Relaxed structures: Pbam PbZrO3(001) on Fm-3m Ba2MgWO6(100)

1 cell of PbZrO3(001) on 2 of Ba2MgWO6(100), with [100] along [011]; the film is strained by −2.9% and −3.2% in the plane and +2.6% along its normal. The learned potential PET-MAD placed the film on the substrate, for up to three pairs of terminations. DFT then relaxed up to 6 Å on each side of the interface, with the rest of the substrate held and the rest of the film rigid, and the same atoms of each slab alone.

The interface (20 Ba, 10 Mg, 132 O, 24 Pb, 10 W and 24 Zr atoms), relaxed in r2SCAN+rVV10:
220
Lattice="5.7104 0 0 0 11.4208 0 0 0 57.6" pbc="T T F"
O 1.333 1.329 6.901
O 4.382 1.331 6.908
Mg 2.857 2.856 6.919
O 1.334 4.377 6.907
O 4.381 4.378 6.905
O 1.333 7.04 6.901
O 4.382 7.041 6.908
Mg 2.857 8.567 6.919
O 1.334 10.087 6.907
O 4.381 10.089 6.905
W 0.002 5.709 7.082
W 0.002 11.42 7.082
Ba 2.858 0.002 8.861
Ba 0.002 2.855 8.864
O 0.004 5.709 8.912
Ba 2.858 5.713 8.861
Ba 0.002 8.565 8.864
O 0.004 11.42 8.912
O 2.855 2.853 9.004
O 2.855 8.564 9.004
O 1.493 1.492 10.945
O 4.216 1.49 10.946
W 2.855 2.855 10.939
O 1.493 4.217 10.946
O 4.219 4.215 10.944
O 1.493 7.203 10.945
O 4.216 7.2 10.946
W 2.855 8.566 10.939
O 1.493 9.927 10.946
O 4.219 9.926 10.944
Mg 5.71 -0.001 10.994
Mg 5.71 5.71 10.994
O 2.855 2.855 12.875
O 2.855 8.566 12.875
Ba 2.855 0 12.964
Ba 0 2.855 12.964
Ba 2.855 5.71 12.964
Ba 0 8.566 12.964
O 0 0 13.052
O 0 5.71 13.052
W 0 0 14.982
O 1.365 1.365 14.982
O 4.346 1.365 14.982
Mg 2.855 2.855 14.982
O 1.365 4.346 14.982
O 4.346 4.346 14.982
W 0 5.71 14.982
O 1.365 7.075 14.982
O 4.346 7.075 14.982
Mg 2.855 8.566 14.982
O 1.365 10.056 14.982
O 4.346 10.056 14.982
O 0 0 16.913
O 0 5.71 16.913
Ba 2.855 0 17.001
Ba 0 2.855 17.001
Ba 2.855 5.71 17.001
Ba 0 8.566 17.001
O 2.855 2.855 17.09
O 2.855 8.566 17.09
Mg 0 0 19.02
O 1.49 1.49 19.02
O 4.22 1.49 19.02
W 2.855 2.855 19.02
O 1.49 4.22 19.02
O 4.22 4.22 19.02
Mg 0 5.71 19.02
O 1.49 7.201 19.02
O 4.22 7.201 19.02
W 2.855 8.566 19.02
O 1.49 9.93 19.02
O 4.22 9.93 19.02
O 2.855 2.853 20.948
O 2.855 8.559 20.949
Ba 2.856 0.004 21.04
Ba 0 2.855 21.04
Ba 2.857 5.711 21.041
Ba 0 8.565 21.041
O 5.709 0.016 21.127
O 5.709 5.718 21.133
O 4.368 4.339 23.044
O 1.372 4.364 23.037
W 0.004 5.701 23.047
O 4.367 10.048 23.031
O 1.371 10.081 23.034
W 0 11.419 23.043
O 4.341 1.349 23.068
O 1.346 1.37 23.073
Mg 2.856 2.864 23.108
O 1.346 7.073 23.071
O 4.347 7.052 23.076
Mg 2.855 8.57 23.101
O 0.005 5.652 25.039
O 5.69 11.386 25.018
Ba 0.01 2.839 25.069
Ba 2.868 5.73 25.067
Ba 0.007 8.58 25.058
Ba 2.865 11.405 25.065
O 2.841 2.945 25.172
O 2.825 8.607 25.156
O 1.668 1.151 27.067
O 4.55 7.39 27.066
O 4.522 1.684 27.188
Zr 2.836 2.848 27.205
O 1.679 6.837 27.215
Zr 2.835 8.558 27.201
Zr 5.703 0.02 27.335
Zr 5.685 5.733 27.326
O 1.181 9.76 27.296
O 4.065 10.223 27.314
O 1.071 3.987 27.371
O 3.943 4.59 27.37
Pb 2.716 0.098 29.346
Pb 0.11 2.858 29.346
Pb 2.914 5.759 29.331
Pb 5.521 8.515 29.326
O 0.22 0.282 29.371
O 2.536 2.528 29.38
O 5.447 6.004 29.375
O 3.111 8.239 29.367
O 1.163 4.106 31.228
O 4.025 4.455 31.233
O 4.546 9.749 31.23
O 1.69 10.236 31.228
O 4.192 1.359 31.533
Zr 2.822 2.873 31.486
Zr 5.673 5.695 31.509
O 1.365 7.173 31.547
Zr 2.818 8.596 31.474
Zr 5.676 11.387 31.502
O 1.374 1.43 31.932
O 4.237 7.136 31.931
Pb 2.622 0.043 33.581
Pb 0.141 2.816 33.579
O 2.709 3.22 33.58
O 5.57 5.343 33.58
Pb 2.995 5.748 33.577
Pb 5.474 8.523 33.58
O 2.907 8.934 33.58
O 0.045 11.049 33.58
O 1.372 1.432 35.232
O 4.232 7.132 35.23
O 4.223 1.414 35.508
O 1.378 7.14 35.514
Zr 2.817 2.858 35.674
Zr 5.673 5.704 35.672
Zr 2.8 8.569 35.673
Zr 5.654 11.413 35.673
O 1.163 4.113 35.961
O 4.019 4.448 35.962
O 4.46 9.815 35.961
O 1.605 10.167 35.959
O 0.232 0.356 37.782
O 2.528 2.495 37.782
Pb 0.1 2.873 37.78
Pb 2.958 5.69 37.781
O 5.383 6.066 37.783
O 3.086 8.206 37.783
Pb 5.516 8.584 37.782
Pb 2.662 11.4 37.781
O 1.156 4.106 39.605
O 4.011 4.455 39.611
O 4.462 9.814 39.609
O 1.604 10.166 39.605
Zr 2.816 2.857 39.89
Zr 5.673 5.705 39.889
Zr 2.799 8.569 39.891
Zr 5.655 11.414 39.891
O 4.226 1.417 40.053
O 1.383 7.135 40.059
O 1.374 1.43 40.336
O 4.237 7.136 40.336
Pb 2.622 0.043 41.986
Pb 0.141 2.816 41.983
O 2.709 3.22 41.984
O 5.57 5.343 41.984
Pb 2.995 5.748 41.981
Pb 5.474 8.523 41.984
O 2.907 8.934 41.985
O 0.045 11.049 41.984
O 1.372 1.432 43.636
O 4.232 7.132 43.634
O 4.223 1.414 43.912
O 1.378 7.14 43.918
Zr 2.817 2.858 44.079
Zr 5.673 5.704 44.077
Zr 2.8 8.569 44.078
Zr 5.654 11.413 44.077
O 1.163 4.113 44.365
O 4.019 4.448 44.366
O 4.46 9.815 44.365
O 1.605 10.167 44.363
O 0.206 0.232 46.245
O 2.523 2.384 46.153
Pb 0.087 2.874 46.17
Pb 2.946 5.695 46.171
O 5.377 6.177 46.155
O 3.063 8.327 46.246
Pb 5.545 8.615 46.188
Pb 2.689 11.371 46.187
O 4.22 4.192 47.675
O 1.363 4.365 47.672
Zr 2.796 2.876 48.215
Zr 5.652 5.686 48.216
O 4.66 9.592 48.227
O 1.805 10.389 48.227
Zr 5.604 0.059 48.339
Zr 2.75 8.505 48.341
O 3.886 1.148 48.494
O 1.036 7.41 48.499
O 1.001 1.802 48.757
O 3.859 6.759 48.756
O 2.637 3.598 50.183
O 5.49 4.963 50.184
O 3.007 9.026 50.348
O 0.15 10.959 50.347
Pb 5.352 8.777 50.362
Pb 2.497 11.209 50.36
Pb 0.547 2.934 50.709
Pb 3.401 5.629 50.711

The strained slab of Pbam PbZrO3(001) alone (72 O, 24 Pb and 24 Zr atoms), relaxed in r2SCAN+rVV10:
120
Lattice="5.7104 0 0 0 11.4208 0 0 0 38.4" pbc="T T F"
O 1.488 1.327 7.194
O 4.348 7.241 7.196
O 4.34 1.534 7.782
O 1.491 7.022 7.783
Zr 0.054 0.107 7.893
Zr 2.714 2.76 7.866
Zr 5.568 5.801 7.866
Zr 2.908 8.455 7.893
O 1.127 4.147 7.995
O 3.981 4.416 7.986
O 1.526 9.995 8.1
O 4.381 9.988 8.105
Pb 5.621 2.964 9.734
Pb 2.762 5.6 9.73
O 2.532 2.516 9.839
O 5.387 6.044 9.838
Pb 5.674 8.68 9.768
Pb 2.823 11.304 9.77
O 0.243 0.417 9.855
O 3.097 8.144 9.855
O 4.432 9.858 11.594
O 1.576 10.125 11.599
O 1.142 4.109 11.672
O 3.997 4.454 11.679
Zr 5.672 0.006 11.965
Zr 2.794 2.864 11.958
Zr 5.65 5.699 11.958
Zr 2.818 8.556 11.964
O 4.217 1.412 12.103
O 1.372 7.142 12.103
O 1.375 1.43 12.402
O 4.238 7.137 12.401
Pb 0.143 2.816 14.049
O 5.571 5.344 14.05
Pb 2.996 5.748 14.047
Pb 5.476 8.523 14.05
Pb 2.623 0.044 14.051
O 2.71 3.22 14.05
O 2.908 8.935 14.05
O 0.046 11.05 14.05
O 1.373 1.433 15.701
O 4.233 7.133 15.7
O 4.224 1.414 15.978
O 1.379 7.141 15.984
Zr 2.818 2.859 16.144
Zr 5.674 5.705 16.142
Zr 2.801 8.57 16.143
Zr 5.655 11.414 16.143
O 1.164 4.113 16.431
O 4.02 4.448 16.432
O 4.462 9.815 16.43
O 1.606 10.167 16.429
Pb 0.101 2.873 18.25
O 0.233 0.356 18.252
O 2.529 2.495 18.252
Pb 2.96 5.691 18.251
O 5.384 6.066 18.253
O 3.088 8.207 18.253
Pb 5.517 8.585 18.252
Pb 2.663 11.401 18.251
O 1.157 4.106 20.075
O 4.012 4.456 20.081
O 4.463 9.815 20.078
O 1.605 10.167 20.075
Zr 2.817 2.858 20.36
Zr 5.675 5.705 20.359
Zr 2.801 8.57 20.36
Zr 5.656 11.414 20.361
O 4.227 1.418 20.523
O 1.384 7.135 20.529
O 1.375 1.43 20.806
O 4.238 7.137 20.806
Pb 2.623 0.044 22.455
Pb 0.143 2.816 22.453
O 2.71 3.22 22.454
O 5.571 5.344 22.454
Pb 2.996 5.748 22.451
Pb 5.476 8.523 22.454
O 2.908 8.935 22.455
O 0.046 11.05 22.454
O 1.373 1.433 24.106
O 4.233 7.133 24.104
O 4.224 1.414 24.382
O 1.379 7.141 24.388
Zr 2.818 2.859 24.549
Zr 5.674 5.705 24.547
Zr 2.801 8.57 24.547
Zr 5.655 11.414 24.547
O 1.164 4.113 24.835
O 4.02 4.448 24.836
O 4.462 9.815 24.835
O 1.606 10.167 24.833
O 2.525 2.384 26.623
Pb 0.088 2.874 26.64
Pb 2.947 5.696 26.641
O 5.378 6.177 26.625
O 0.207 0.233 26.715
O 3.064 8.327 26.716
Pb 5.546 8.616 26.658
Pb 2.691 11.371 26.657
O 4.221 4.193 28.145
O 1.364 4.365 28.142
Zr 2.797 2.876 28.685
Zr 5.654 5.686 28.686
O 4.662 9.593 28.697
O 1.806 10.389 28.697
Zr 5.605 0.059 28.809
Zr 2.751 8.505 28.811
O 3.887 1.149 28.964
O 1.037 7.41 28.969
O 1.002 1.802 29.227
O 3.86 6.759 29.226
O 2.639 3.599 30.653
O 5.491 4.964 30.653
Pb 5.353 8.777 30.832
O 3.008 9.027 30.818
O 0.151 10.96 30.817
Pb 2.498 11.209 30.83
Pb 0.548 2.934 31.179
Pb 3.402 5.629 31.181

The interface (20 Ba, 10 Mg, 132 O, 24 Pb, 10 W and 24 Zr atoms), relaxed in r2SCAN+rVV10:
220
Lattice="5.7104 0 0 0 11.4208 0 0 0 57.6" pbc="T T F"
O 1.333 1.329 6.987
O 4.382 1.331 6.994
Mg 2.857 2.856 7.005
O 1.334 4.377 6.993
O 4.381 4.378 6.991
O 1.333 7.04 6.987
O 4.382 7.041 6.994
Mg 2.857 8.567 7.005
O 1.334 10.087 6.993
O 4.381 10.089 6.991
W 0.002 5.709 7.168
W 0.002 11.42 7.168
Ba 2.858 0.002 8.947
Ba 0.002 2.855 8.949
Ba 2.858 5.713 8.947
Ba 0.002 8.565 8.949
O 0.004 5.709 8.998
O 0.004 11.42 8.998
O 2.855 2.853 9.09
O 2.855 8.564 9.09
O 1.493 1.492 11.031
O 4.216 1.49 11.032
W 2.855 2.855 11.025
O 1.493 4.217 11.031
O 4.219 4.215 11.03
O 1.493 7.203 11.031
O 4.216 7.2 11.032
W 2.855 8.566 11.025
O 1.493 9.927 11.031
O 4.219 9.926 11.03
Mg 5.71 -0.001 11.08
Mg 5.71 5.71 11.08
Ba 2.855 0 13.049
Ba 0 2.855 13.049
O 2.855 2.855 12.961
Ba 2.855 5.71 13.049
Ba 0 8.566 13.049
O 2.855 8.566 12.961
O 0 0 13.138
O 0 5.71 13.138
W 0 0 15.068
O 1.365 1.365 15.068
O 4.346 1.365 15.068
Mg 2.855 2.855 15.068
O 1.365 4.346 15.068
O 4.346 4.346 15.068
W 0 5.71 15.068
O 1.365 7.075 15.068
O 4.346 7.075 15.068
Mg 2.855 8.566 15.068
O 1.365 10.056 15.068
O 4.346 10.056 15.068
O 0 0 16.998
O 0 5.71 16.998
Ba 2.855 0 17.087
Ba 0 2.855 17.087
Ba 2.855 5.71 17.087
Ba 0 8.566 17.087
O 2.855 2.855 17.176
O 2.855 8.566 17.176
Mg 0 0 19.106
O 1.49 1.49 19.106
O 4.22 1.49 19.106
W 2.855 2.855 19.106
O 1.49 4.22 19.106
O 4.22 4.22 19.106
Mg 0 5.71 19.106
O 1.49 7.201 19.106
O 4.22 7.201 19.106
W 2.855 8.566 19.106
O 1.49 9.93 19.106
O 4.22 9.93 19.106
O 2.854 2.855 21.034
O 2.856 8.558 21.034
Ba 2.855 0.004 21.128
Ba 0 2.851 21.127
Ba 2.853 5.71 21.125
Ba 0.001 8.57 21.126
O 0.002 0.012 21.212
O 0.002 5.715 21.219
W -0.001 -0.001 23.131
O 1.34 4.34 23.139
O 4.337 4.366 23.129
W 5.706 5.703 23.13
O 1.345 10.049 23.121
O 4.34 10.079 23.121
O 1.369 1.35 23.15
O 4.363 1.37 23.152
Mg 2.852 2.862 23.195
O 1.365 7.05 23.159
O 4.366 7.075 23.152
Mg 2.859 8.569 23.184
O 5.699 5.67 25.131
Ba 0.006 8.581 25.141
O 0.014 11.392 25.098
Ba 5.695 2.84 25.163
Ba 2.845 5.72 25.154
O 2.888 8.586 25.238
Ba 2.845 11.419 25.153
O 2.87 2.924 25.256
O 4.043 1.149 27.182
O 1.152 7.401 27.204
O 1.179 1.676 27.258
Zr 2.86 2.838 27.295
O 4.003 6.82 27.344
Zr 2.88 8.578 27.275
Zr 0.003 0.022 27.432
O 1.74 4.577 27.419
Zr 0.021 5.713 27.402
O 4.559 9.737 27.351
O 1.657 10.231 27.379
O 4.594 4.007 27.456
Pb 2.846 5.805 29.356
Pb 0.182 8.505 29.374
Pb 2.924 0.101 29.488
O 5.611 0.222 29.476
O 3.072 2.518 29.476
Pb 5.562 2.855 29.523
O 0.186 5.965 29.463
O 2.686 8.299 29.457
O 4.131 4.476 31.194
O 1.115 9.665 31.316
O 1.238 4.013 31.457
O 3.995 10.311 31.454
Zr 2.9 2.879 31.575
Zr 0.053 5.699 31.581
Zr 2.889 8.588 31.551
Zr 0.042 11.378 31.588
O 1.821 1.09 31.652
O 4.462 7.309 31.741
O 4.675 1.717 31.778
O 1.624 6.952 31.885
Pb 2.781 0.024 33.664
Pb 5.638 2.84 33.663
O 3.208 3.217 33.664
O 5.504 5.355 33.664
Pb 3.075 5.733 33.662
Pb 0.224 8.551 33.663
O 2.648 8.926 33.666
O 0.352 11.067 33.665
O 1.727 1.254 35.491
O 4.58 1.606 35.488
O 4.132 6.966 35.487
O 1.276 7.316 35.493
Zr 0.065 0.009 35.773
Zr 2.921 2.853 35.773
Zr 0.082 5.718 35.772
Zr 2.939 8.565 35.771
O 1.492 4.278 35.935
O 4.359 9.996 35.942
O 4.349 4.29 36.218
O 1.502 9.997 36.218
O 0.172 0.374 37.867
O 3.021 2.489 37.867
Pb 5.598 2.904 37.868
Pb 3.117 5.676 37.865
O 5.685 6.08 37.867
O 2.835 8.204 37.866
Pb 0.261 8.608 37.863
Pb 2.74 11.383 37.866
O 4.348 4.293 39.518
O 1.497 9.993 39.517
O 1.489 4.274 39.794
O 4.353 10.001 39.8
Zr 0.065 0.009 39.96
Zr 2.92 2.853 39.959
Zr 0.082 5.719 39.961
Zr 2.938 8.565 39.959
O 1.726 1.254 40.247
O 4.58 1.607 40.245
O 4.139 6.974 40.247
O 1.284 7.308 40.248
Pb 2.781 0.024 42.068
Pb 5.638 2.84 42.068
O 3.208 3.217 42.069
O 5.504 5.355 42.068
Pb 3.075 5.733 42.066
Pb 0.224 8.551 42.068
O 2.648 8.926 42.07
O 0.352 11.067 42.07
O 1.727 1.254 43.895
O 4.58 1.606 43.892
O 4.132 6.966 43.891
O 1.276 7.316 43.897
Zr 0.065 0.009 44.177
Zr 2.921 2.853 44.178
Zr 0.082 5.718 44.176
Zr 2.939 8.565 44.175
O 1.492 4.278 44.34
O 4.359 9.996 44.346
O 4.349 4.29 44.623
O 1.502 9.997 44.622
Pb 3.086 5.665 46.247
Pb 0.223 8.627 46.247
O 0.136 0.394 46.268
O 2.98 2.468 46.268
Pb 5.623 2.916 46.258
O 0.015 6.101 46.268
O 2.887 8.182 46.268
Pb 2.763 11.373 46.254
O 4.343 4.293 47.759
O 1.495 9.989 47.758
O 1.483 4.267 48.255
O 4.358 9.997 48.26
Zr 0.095 0.01 48.362
Zr 2.947 2.852 48.361
Zr 0.051 5.718 48.361
Zr 2.908 8.564 48.359
O 1.935 1.096 48.708
O 4.788 1.76 48.702
O 3.942 6.828 48.716
O 1.088 7.452 48.712
O 3.274 3.39 50.371
O 5.436 5.18 50.372
O 2.579 9.109 50.371
O 0.412 10.896 50.375
Pb 5.464 2.927 50.608
Pb 3.251 5.646 50.61
Pb 0.39 8.637 50.601
Pb 2.6 11.357 50.622

The strained slab of Pbam PbZrO3(001) alone (72 O, 24 Pb and 24 Zr atoms), relaxed in r2SCAN+rVV10:
120
Lattice="5.7104 0 0 0 11.4208 0 0 0 38.4" pbc="T T F"
O 4.285 1.421 7.348
O 1.427 1.445 7.492
O 1.27 7.383 7.604
O 4.129 6.893 7.682
O 4.475 9.867 7.736
O 1.668 4.416 7.763
Zr 5.692 0.136 7.891
Zr 2.883 2.719 7.894
Zr 0.127 5.734 7.902
Zr 2.951 8.545 7.894
O 4.447 4.185 8.213
O 1.538 10.082 8.199
Pb 3.042 5.622 9.549
Pb 0.167 8.666 9.544
O 5.641 0.335 9.882
O 2.93 2.493 9.887
O 0.179 5.972 9.874
O 2.968 8.315 9.871
Pb 5.621 2.96 9.979
Pb 2.764 11.32 9.984
O 4.251 4.36 11.485
O 1.348 9.896 11.486
O 1.33 4.123 11.913
O 4.138 10.182 11.913
Zr 2.912 2.876 12.007
Zr 0.055 5.732 11.985
Zr 2.896 8.548 11.982
Zr 0.041 11.399 12.008
O 1.806 1.15 12.152
O 4.663 1.7 12.209
O 4.241 7.09 12.322
O 1.388 7.191 12.36
Pb 2.783 0.026 14.082
Pb 5.639 2.842 14.081
O 3.209 3.219 14.082
O 5.505 5.358 14.082
Pb 3.077 5.735 14.08
Pb 0.225 8.553 14.081
O 2.65 8.928 14.084
O 0.353 11.069 14.083
O 1.728 1.256 15.909
O 4.581 1.608 15.905
O 4.133 6.969 15.905
O 1.278 7.318 15.911
Zr 0.066 0.011 16.191
Zr 2.922 2.856 16.191
Zr 0.083 5.72 16.19
Zr 2.94 8.567 16.189
O 1.493 4.28 16.353
O 4.36 9.998 16.36
O 4.351 4.293 16.636
O 1.503 9.999 16.636
O 0.173 0.376 18.285
O 3.022 2.491 18.285
Pb 5.599 2.906 18.286
Pb 3.119 5.679 18.283
O 5.686 6.083 18.285
O 2.836 8.206 18.284
Pb 0.262 8.61 18.281
Pb 2.741 11.385 18.284
O 4.349 4.295 19.936
O 1.498 9.995 19.934
O 1.49 4.276 20.212
O 4.354 10.003 20.218
Zr 0.066 0.011 20.378
Zr 2.921 2.855 20.377
Zr 0.083 5.721 20.379
Zr 2.939 8.567 20.377
O 1.727 1.257 20.665
O 4.581 1.609 20.663
O 4.14 6.976 20.665
O 1.285 7.311 20.666
Pb 2.783 0.026 22.486
Pb 5.639 2.842 22.486
O 3.209 3.219 22.486
O 5.505 5.358 22.486
Pb 3.077 5.735 22.484
Pb 0.225 8.553 22.486
O 2.65 8.928 22.488
O 0.353 11.069 22.487
O 1.728 1.256 24.313
O 4.581 1.608 24.31
O 4.133 6.969 24.309
O 1.278 7.318 24.315
Zr 0.066 0.011 24.595
Zr 2.922 2.856 24.596
Zr 0.083 5.72 24.594
Zr 2.94 8.567 24.593
O 1.493 4.28 24.758
O 4.36 9.998 24.764
O 4.351 4.293 25.041
O 1.503 9.999 25.04
O 0.137 0.397 26.686
O 2.981 2.47 26.686
Pb 5.624 2.919 26.676
Pb 3.087 5.668 26.665
O 0.016 6.103 26.686
O 2.888 8.185 26.686
Pb 0.224 8.63 26.665
Pb 2.764 11.375 26.672
O 4.344 4.295 28.177
O 1.496 9.991 28.176
O 1.484 4.269 28.673
O 4.359 9.999 28.677
Zr 0.096 0.012 28.78
Zr 2.948 2.854 28.78
Zr 0.052 5.721 28.779
Zr 2.909 8.567 28.777
O 1.936 1.099 29.126
O 4.789 1.762 29.12
O 3.943 6.83 29.134
O 1.089 7.454 29.13
O 3.275 3.392 30.789
O 5.437 5.182 30.79
O 2.58 9.111 30.789
O 0.413 10.899 30.793
Pb 5.465 2.929 31.026
Pb 3.252 5.648 31.028
Pb 0.391 8.64 31.019
Pb 2.601 11.36 31.04

The interface (20 Ba, 10 Mg, 132 O, 24 Pb, 10 W and 24 Zr atoms), relaxed in r2SCAN+rVV10:
220
Lattice="5.7104 0 0 0 11.4208 0 0 0 57.6" pbc="T T F"
O 5.702 5.709 6.83
O 5.702 11.419 6.83
Ba 2.865 0.004 7.014
Ba 0.002 2.854 7.013
O 2.856 2.852 7.042
Ba 2.865 5.715 7.014
Ba 0.002 8.564 7.013
O 2.856 8.562 7.042
Mg 0 0 8.874
Mg 0 5.711 8.874
O 1.496 1.495 8.968
O 4.215 1.493 8.97
W 2.856 2.856 8.973
O 1.496 4.214 8.966
O 4.217 4.213 8.966
O 1.496 7.205 8.968
O 4.215 7.203 8.97
W 2.856 8.567 8.973
O 1.496 9.924 8.966
O 4.217 9.924 8.966
O 2.856 2.855 10.905
O 2.856 8.566 10.905
Ba 2.857 0.002 11.001
Ba 0 2.856 11.001
Ba 2.857 5.713 11.001
Ba 0 8.567 11.001
O 0.001 5.708 11.093
O 0.001 11.418 11.093
W 0 0 13.015
O 1.365 1.365 13.015
O 4.346 1.365 13.015
Mg 2.855 2.855 13.015
O 1.365 4.346 13.015
O 4.346 4.346 13.015
W 0 5.71 13.015
O 1.365 7.075 13.015
O 4.346 7.075 13.015
Mg 2.855 8.566 13.015
O 1.365 10.056 13.015
O 4.346 10.056 13.015
O 0 0 14.945
O 0 5.71 14.945
Ba 2.855 0 15.034
Ba 0 2.855 15.034
Ba 2.855 5.71 15.034
Ba 0 8.566 15.034
O 2.855 2.855 15.123
O 2.855 8.566 15.123
Mg 0 0 17.053
O 1.49 1.49 17.053
O 4.22 1.49 17.053
W 2.855 2.855 17.053
O 1.49 4.22 17.053
O 4.22 4.22 17.053
Mg 0 5.71 17.053
O 1.49 7.201 17.053
O 4.22 7.201 17.053
W 2.855 8.566 17.053
O 1.49 9.93 17.053
O 4.22 9.93 17.053
O 2.855 2.855 18.983
O 2.855 8.566 18.983
Ba 2.855 0 19.072
Ba 0 2.855 19.072
Ba 2.855 5.71 19.072
Ba 0 8.566 19.072
O 0 0 19.161
O 0 5.71 19.161
W 5.71 0 21.091
O 1.363 1.363 21.107
O 4.348 1.361 21.076
Mg 2.854 2.855 21.077
O 1.361 4.349 21.078
O 4.347 4.347 21.106
W 0 5.711 21.09
O 1.363 7.074 21.105
O 4.349 7.072 21.075
Mg 2.855 8.565 21.077
O 1.361 10.06 21.079
O 4.347 10.057 21.107
O 5.707 0.002 23.027
O 5.709 5.714 23.025
Ba 2.856 0.001 23.136
Ba 5.707 2.855 23.135
Ba 2.857 5.709 23.133
Ba 5.709 8.566 23.134
O 2.858 2.853 23.171
O 2.857 8.561 23.171
O 1.521 4.184 24.948
O 4.182 1.531 24.971
O 4.185 7.237 24.964
O 1.526 9.891 24.954
Mg 0.002 0.001 25.11
W 2.848 2.855 25.072
Mg 0.004 5.712 25.105
W 2.854 8.563 25.07
O 1.491 1.485 25.312
O 4.215 4.228 25.319
O 1.492 7.196 25.32
O 4.221 9.931 25.315
O 2.821 2.882 27.075
O 2.844 8.57 27.075
O 0.024 5.688 27.165
O 0.034 11.385 27.173
Zr 1.409 1.403 27.533
Zr 4.33 4.301 27.517
Zr 1.399 7.128 27.535
Zr 4.326 10.001 27.523
O 5.63 2.77 27.809
O 5.673 8.512 27.844
O 2.886 0.009 27.889
O 2.848 5.693 27.93
Pb 4.23 1.517 29.534
O 1.702 1.735 29.631
O 4.013 3.947 29.634
Pb 1.613 4.283 29.606
Pb 4.183 7.242 29.64
O 1.722 7.47 29.649
O 4.017 9.673 29.636
Pb 1.561 9.963 29.66
O 5.468 0.258 31.384
O 2.561 5.394 31.489
O 5.473 5.984 31.567
O 2.582 11.095 31.646
Zr 1.464 1.412 31.719
Zr 4.319 4.295 31.735
Zr 1.465 7.118 31.745
Zr 4.331 10.029 31.735
O 0.368 8.867 31.839
O 0.182 3.031 31.919
O 3.249 8.24 31.936
O 3.048 2.651 32.053
O 1.215 1.067 33.822
Pb 4.497 1.445 33.82
Pb 1.645 4.263 33.822
O 4.07 4.638 33.824
O 1.773 6.779 33.823
Pb 4.203 7.157 33.822
Pb 1.349 9.973 33.822
O 4.629 10.349 33.822
O 5.553 2.678 35.645
O 3.148 8.387 35.649
O 0.291 8.739 35.646
O 2.698 3.028 35.651
Zr 1.503 1.43 35.93
Zr 4.36 4.277 35.929
Zr 1.486 7.142 35.931
Zr 4.342 9.986 35.931
O 0.07 5.707 36.099
O 2.913 11.411 36.093
O 0.061 0.002 36.376
O 2.924 5.708 36.376
Pb 4.539 1.388 38.023
O 1.396 1.792 38.025
O 4.257 3.916 38.024
Pb 1.682 4.32 38.021
Pb 4.161 7.095 38.024
O 1.594 7.507 38.025
O 4.442 9.622 38.025
Pb 1.309 10.037 38.026
O 0.059 0.005 39.676
O 2.919 5.705 39.675
O 0.065 5.713 39.959
O 2.91 11.407 39.952
Zr 1.504 1.431 40.119
Zr 4.36 4.277 40.117
Zr 1.487 7.142 40.118
Zr 4.341 9.986 40.117
O 5.56 2.685 40.405
O 2.706 3.02 40.406
O 3.147 8.387 40.405
O 0.291 8.739 40.403
O 1.215 1.067 42.226
Pb 4.497 1.445 42.224
Pb 1.645 4.263 42.226
O 4.07 4.638 42.228
O 1.773 6.779 42.227
Pb 4.203 7.157 42.226
Pb 1.349 9.973 42.226
O 4.629 10.349 42.227
O 5.553 2.678 44.049
O 0.291 8.739 44.05
O 2.698 3.028 44.055
O 3.148 8.387 44.053
Zr 1.503 1.43 44.334
Zr 4.36 4.277 44.333
Zr 1.486 7.142 44.335
Zr 4.342 9.986 44.336
O 0.07 5.707 44.504
O 2.913 11.411 44.498
O 0.061 0.002 44.781
O 2.924 5.708 44.78
Pb 4.507 1.377 46.405
O 1.436 1.813 46.426
O 4.309 3.894 46.426
Pb 1.645 4.339 46.405
Pb 4.185 7.085 46.412
O 1.557 7.527 46.426
O 4.402 9.601 46.426
Pb 1.334 10.049 46.416
O 0.054 0.005 47.917
O 2.916 5.701 47.916
O 0.07 5.708 48.418
O 2.905 11.399 48.413
Zr 1.472 1.43 48.519
Zr 4.329 4.276 48.517
Zr 1.517 7.142 48.52
Zr 4.369 9.984 48.52
O 5.364 2.54 48.874
O 2.51 3.164 48.87
O 3.357 8.229 48.866
O 0.499 8.893 48.86
O 1.147 0.892 50.53
O 4 4.821 50.529
O 1.833 6.608 50.533
O 4.696 10.523 50.529
Pb 4.673 1.358 50.768
Pb 1.811 4.349 50.759
Pb 4.021 7.069 50.78
Pb 1.175 10.06 50.766
